Relaxed structures from a DFT study of an ordered monolayer of the thiol C11H22S (R-SH → RS* + H*, R = undec-10-enyl, H* on a surface anion) on bare monoclinic HfO2(-111)

They can include metastable forms, forms that only their symmetry keeps from distorting, and reference structures, such as a clean host or a free molecule. Many lattices were held, and may come from another functional. Learned potentials proposed many of the starting structures, and made any amorphous part.

A slab (22 C, 44 H, 12 Hf, 24 O and 2 S atoms), relaxed in rev-vdW-DF2 with the first 12 atoms held:
104
Lattice="6.2653 3.6776 0 -5.6051 3.6776 0 0 0 42" pbc="T T F"
O -3.946 3.174 1
O 4.985 4.093 1.448
O -1.22 4.177 1.553
Hf -2.428 2.306 1.904
O 2.559 4.306 1.949
O 1.771 1.988 2.136
Hf 3.791 2.556 2.16
Hf 0.645 3.773 2.445
Hf -5.026 3.994 2.425
O 0.221 5.776 2.943
O -0.571 2.208 3.154
O -3.358 3.061 3.492
O 3.724 2.884 4.13
O 1.029 3.84 4.502
O 0.235 0.274 4.733
Hf -0.111 5.702 5.036
Hf -0.283 2.248 5.303
O -1.379 4.102 5.258
O -2.227 1.676 5.541
Hf -3.341 3.495 5.49
Hf 2.764 3.787 5.744
O 1.787 1.814 6.067
O 1.623 5.604 6.265
O 4.524 2.942 6.601
O -0.262 2.612 7.348
O -3.024 3.542 7.665
O 2.419 3.667 7.837
Hf 1.466 1.699 8.216
Hf 2.031 5.623 8.484
Hf 4.501 3.213 8.563
O 0.033 5.071 8.64
O -5.347 3.765 8.659
Hf -1.265 3.503 8.915
O -2.206 1.531 9.111
O -2.355 5.382 9.28
O 0.456 2.599 9.864
H 0.958 3.26 10.416
S 1.901 5.233 11.036
H -0.445 5.833 11.122
H 0.626 7.265 11.121
C 0.482 6.258 11.551
H -2.691 2.646 11.687
H 1.711 1.084 11.782
H 3.044 2.236 11.833
S -1.733 3.665 11.795
C -2.937 4.98 12.28
H -0.696 1.115 13.021
H 4.114 3.809 13.009
C 0.363 6.358 13.064
C 5.121 3.882 13.461
H -0.046 5.418 13.473
H 1.374 6.465 13.499
H 0.652 2.596 13.728
H 2.106 3.583 13.757
C -3.1 5.127 13.796
C 1.654 2.671 14.189
H -3.548 4.208 14.216
H -2.103 5.214 14.263
H -1.52 2.52 14.901
H 3.233 5.295 14.873
C 5 4.058 14.968
C -2.03 1.644 15.344
H -0.252 0.414 15.413
H 4.51 3.173 15.413
C 1.511 2.839 15.709
H -0.254 4.101 15.68
H 1.265 4.993 15.725
H 1.005 1.952 16.131
C 0.754 4.103 16.137
H 2.518 2.853 16.17
H -3.896 3.137 16.723
C -2.176 1.838 16.848
H -2.353 3.985 16.765
C -2.9 3.131 17.207
H -1.172 1.835 17.315
H 3.557 4.651 17.285
H -1.095 5.585 17.612
C 0.618 4.259 17.657
H 0.454 6.42 17.672
H 0.073 3.391 18.071
H 1.621 4.227 18.125
C -0.092 5.548 18.081
H 2.47 1.816 18.48
H 0.876 1.073 18.567
C -3.061 3.363 18.708
C -3.717 4.713 19.011
H -3.646 2.542 19.159
H -2.067 3.323 19.193
H 5.223 4.178 19.491
H 3.647 3.383 19.583
C -0.234 5.716 19.595
C 4.676 3.351 19.985
H -0.785 4.859 20.022
H 0.767 5.69 20.066
C 1.824 1.394 20.466
H -0.089 2.322 20.515
C 0.816 2.036 21.06
H -2.897 4.814 21.065
C 4.65 3.606 21.463
H 2.666 4.337 21.64
H 5.581 3.383 21.999
H 0.851 2.301 22.119
C 3.611 4.104 22.139
H 3.665 4.295 23.212

A slab (22 C, 44 H, 12 Hf, 24 O and 2 S atoms), relaxed in rev-vdW-DF2 with the first 12 atoms held:
104
Lattice="6.2653 3.6776 0 -5.6051 3.6776 0 0 0 42" pbc="T T F"
O -3.946 3.174 1
O 4.985 4.093 1.448
O -1.22 4.177 1.553
Hf -2.428 2.306 1.904
O 2.559 4.306 1.949
O 1.771 1.988 2.136
Hf 3.791 2.556 2.16
Hf 0.645 3.773 2.445
Hf -5.026 3.994 2.425
O 0.221 5.776 2.943
O -0.571 2.208 3.154
O -3.358 3.061 3.492
O 3.725 2.888 4.129
O 1.03 3.839 4.502
O 0.235 0.276 4.732
Hf -0.112 5.702 5.036
Hf -0.283 2.25 5.303
O -1.38 4.102 5.253
O -2.224 1.677 5.548
Hf -3.341 3.496 5.49
Hf 2.763 3.788 5.746
O 1.787 1.815 6.068
O 1.624 5.606 6.26
O 4.517 2.933 6.6
O -0.253 2.63 7.347
O -3.017 3.548 7.661
O 2.421 3.67 7.84
Hf 1.474 1.704 8.214
Hf 2.035 5.636 8.487
Hf 4.502 3.212 8.561
O -5.353 3.781 8.627
O 0.038 5.076 8.655
Hf -1.263 3.499 8.913
O -2.191 1.529 9.092
O -2.353 5.375 9.291
O 0.481 2.626 9.879
H 1.008 3.313 10.369
S 1.967 5.421 11.026
H -0.029 0.063 11.115
H -0.414 5.973 11.108
C 0.516 6.402 11.533
H 3.063 2.164 11.809
S -1.76 3.546 11.802
H -3.85 4.66 11.876
H -0.593 4.17 12.123
C -2.876 4.924 12.317
H -0.815 1.194 13.034
C 0.422 6.483 13.05
H 4.086 3.779 13.094
C 5.106 3.928 13.494
H 0.103 5.512 13.474
H 1.436 6.655 13.455
H 2.069 3.542 13.733
H 0.693 2.442 13.81
C -2.982 5.117 13.834
C 1.705 2.617 14.22
H -3.353 4.188 14.302
H -1.976 5.288 14.256
H -1.578 2.533 14.945
C 5.059 4.094 15.005
H 3.226 5.232 14.992
H -0.174 0.51 15.395
C -2.02 1.635 15.417
H 4.647 3.182 15.477
C 1.61 2.833 15.739
H -0.232 3.983 15.745
H 1.229 4.969 15.709
H 1.18 1.93 16.21
H 2.631 2.926 16.156
C 0.79 4.06 16.162
H -3.887 3.05 16.848
H -2.385 3.969 16.817
C -2.104 1.837 16.924
H -1.081 1.891 17.344
C -2.875 3.099 17.294
H 3.693 4.631 17.395
C 0.702 4.247 17.683
H -1.077 5.484 17.679
H 0.428 6.398 17.679
H 0.224 3.36 18.137
H 1.723 4.28 18.11
C -0.059 5.504 18.114
H 2.469 1.798 18.541
H 0.9 1.007 18.666
C -2.99 3.352 18.794
C -3.684 4.685 19.092
H -1.98 3.358 19.244
H -3.53 2.52 19.281
H 5.246 4.141 19.542
C -0.159 5.682 19.632
H 3.692 3.309 19.656
C 4.728 3.297 20.039
H -0.67 4.812 20.082
H 0.856 5.687 20.071
C 1.873 1.381 20.543
H -0.064 2.259 20.613
C 0.856 2.003 21.147
H -2.833 4.831 21.13
C 4.721 3.541 21.52
H 2.734 4.253 21.733
H 0.057 6.999 22.041
H 0.901 2.28 22.202
C 3.688 4.024 22.216
H 3.758 4.206 23.29

A slab (11 C, 22 H, 12 Hf, 24 O and 1 S atoms), relaxed in rev-vdW-DF2 with the first 12 atoms held:
70
Lattice="6.2653 3.6776 0 -5.6051 3.6776 0 0 0 42" pbc="T T F"
O -3.946 3.174 1
O 4.985 4.093 1.448
O -1.22 4.177 1.553
Hf -2.428 2.306 1.904
O 2.559 4.306 1.949
O 1.771 1.988 2.136
Hf 3.791 2.556 2.16
Hf 0.645 3.773 2.445
Hf -5.026 3.994 2.425
O 0.221 5.776 2.943
O -0.571 2.208 3.154
O -3.358 3.061 3.492
O 3.732 2.904 4.131
O 1.038 3.854 4.505
O 0.228 0.275 4.742
Hf -0.107 5.701 5.029
O -1.39 4.1 5.192
Hf -0.29 2.265 5.31
Hf -3.342 3.509 5.485
O -2.218 1.673 5.579
Hf 2.763 3.786 5.755
O 1.77 1.83 6.059
O 1.628 5.612 6.284
O 4.485 2.843 6.612
O -0.228 2.757 7.341
O -2.982 3.599 7.615
O 2.409 3.684 7.854
Hf 1.482 1.738 8.201
O -5.36 3.806 8.435
Hf 2.057 5.688 8.464
Hf 4.527 3.207 8.556
O -2.135 1.505 8.927
Hf -1.307 3.515 8.925
O 0.132 5.109 8.935
O -2.341 5.397 9.292
O 0.387 2.558 9.895
H 0.902 3.118 10.508
S -3.302 2.748 10.819
H 5.66 3.611 10.796
H 1.333 1.179 11.567
H 3.301 3.59 11.745
C 0.432 7.037 11.808
C -4.374 3.806 11.87
H 0.377 5.937 11.904
H -1.185 1.431 12.64
H 0.902 3.816 12.668
C 3.697 3.454 12.771
C 5.117 4.021 12.829
H -3.994 3.711 12.902
H 3.722 2.361 12.953
H 2.764 5.216 13.591
C 1.307 3.618 13.682
H 1.291 2.52 13.808
H -1.515 3.844 13.77
H 5.534 3.885 13.846
C 2.748 4.124 13.761
H 0.355 5.359 14.55
C 0.393 4.266 14.724
C -1.025 3.697 14.752
H 3.127 3.968 14.791
H -0.975 2.602 14.904
H 0.848 4.138 15.727
H -2.029 5.397 15.684
C -1.886 4.315 15.864
H 1.131 1.673 16.045
C -3.215 3.643 16.034
H -3.185 2.547 16.11
C -4.396 4.261 16.109
H -5.326 3.706 16.255
H -1.323 4.228 16.815

A slab (11 C, 22 H, 12 Hf, 24 O and 1 S atoms), relaxed in rev-vdW-DF2 with the first 12 atoms held:
70
Lattice="6.2653 3.6776 0 -5.6051 3.6776 0 0 0 42" pbc="T T F"
O -3.946 3.174 1
O 4.985 4.093 1.448
O -1.22 4.177 1.553
Hf -2.428 2.306 1.904
O 2.559 4.306 1.949
O 1.771 1.988 2.136
Hf 3.791 2.556 2.16
Hf 0.645 3.773 2.445
Hf -5.026 3.994 2.425
O 0.221 5.776 2.943
O -0.571 2.208 3.154
O -3.358 3.061 3.492
O 3.732 2.914 4.13
O 1.037 3.845 4.5
O 0.232 0.28 4.737
Hf -0.111 5.702 5.034
O -1.391 4.102 5.194
Hf -0.284 2.262 5.293
Hf -3.346 3.505 5.488
O -2.209 1.677 5.591
Hf 2.763 3.793 5.757
O 1.777 1.831 6.068
O 1.627 5.608 6.261
O 4.483 2.857 6.615
O -0.205 2.786 7.324
O -2.978 3.586 7.624
O 2.435 3.701 7.869
Hf 1.507 1.733 8.211
O 0.236 0.152 8.39
Hf 2.06 5.695 8.498
Hf 4.523 3.234 8.564
Hf -1.257 3.516 8.869
O 0.112 5.137 8.883
O -2.13 1.552 9.029
O -2.328 5.379 9.291
O 0.412 2.579 9.882
H 0.934 3.089 10.532
H -0.235 0.219 10.73
S -3.79 2.608 10.928
H 3.746 3.182 11.529
C 0.949 7.075 11.567
H -0.075 5.168 11.707
H 0.585 0.537 12.244
C 0.02 6.103 12.292
H 1.439 2.684 12.477
C 4.238 3.032 12.513
H 4.332 4.045 12.947
H -2.315 4.821 13.007
H 0.473 5.815 13.258
C 3.325 2.181 13.394
H -0.855 2.388 13.443
C 1.907 2.742 13.481
H 1.952 3.819 13.73
H 1.029 0.936 14.311
H -1.847 5.798 14.413
C 1.009 2.029 14.492
C -0.433 2.53 14.459
H -3.227 2.427 14.552
H -0.44 3.622 14.633
H 4.833 4.456 15.271
C -1.342 1.86 15.489
H 1.424 2.176 15.508
C -2.736 2.5 15.541
H 0.868 5.354 15.467
H -2.602 3.583 15.739
C 1.364 5.248 16.436
H -0.874 1.931 16.489
C 2.641 5.602 16.602
H 0.763 4.849 17.256
H 3.099 5.486 17.594

A slab (11 C, 22 H, 12 Hf, 24 O and 1 S atoms), relaxed in rev-vdW-DF2 with the first 12 atoms held:
70
Lattice="6.2653 3.6776 0 -5.6051 3.6776 0 0 0 42" pbc="T T F"
O -3.946 3.174 1
O 4.985 4.093 1.448
O -1.22 4.177 1.553
Hf -2.428 2.306 1.904
O 2.559 4.306 1.949
O 1.771 1.988 2.136
Hf 3.791 2.556 2.16
Hf 0.645 3.773 2.445
Hf -5.026 3.994 2.425
O 0.221 5.776 2.943
O -0.571 2.208 3.154
O -3.358 3.061 3.492
O 3.732 2.912 4.13
O 1.037 3.846 4.501
O 0.231 0.28 4.738
Hf -0.11 5.702 5.033
O -1.391 4.102 5.194
Hf -0.284 2.263 5.296
Hf -3.345 3.506 5.488
O -2.209 1.677 5.59
Hf 2.763 3.793 5.756
O 1.776 1.831 6.069
O 1.627 5.609 6.262
O 4.485 2.855 6.615
O -0.207 2.785 7.328
O -2.978 3.587 7.623
O 2.434 3.7 7.867
Hf 1.505 1.735 8.211
O 0.24 0.149 8.401
Hf 2.062 5.694 8.495
Hf 4.526 3.23 8.562
Hf -1.263 3.515 8.879
O 0.116 5.136 8.896
O -2.125 1.545 9.016
O -2.328 5.382 9.291
O 0.411 2.579 9.884
H 0.933 3.093 10.531
H -0.134 0.293 10.771
S -3.721 2.627 10.913
H 3.843 3.247 11.538
C -5.215 3.449 11.591
H 0.012 5.227 11.725
H 0.721 0.564 12.279
C 0.111 6.16 12.311
H 1.529 2.751 12.479
C 4.331 3.097 12.524
H 4.428 4.111 12.954
H -2.227 4.891 13.024
H 0.554 5.868 13.28
C 3.412 2.254 13.405
H -0.768 2.456 13.45
C 1.994 2.815 13.485
H 2.039 3.894 13.725
H 1.118 1.015 14.327
H -1.764 5.876 14.426
C 1.097 2.108 14.5
C -0.347 2.605 14.465
H -3.143 2.488 14.565
H -0.358 3.697 14.635
H 4.926 4.531 15.285
C -1.253 1.936 15.499
H 1.512 2.263 15.514
H 0.97 5.382 15.487
C -2.649 2.571 15.551
H -2.518 3.655 15.741
H -0.783 2.012 16.498
C 1.466 5.298 16.458
C 2.737 5.677 16.621
H 0.871 4.902 17.283
H 3.196 5.581 17.614
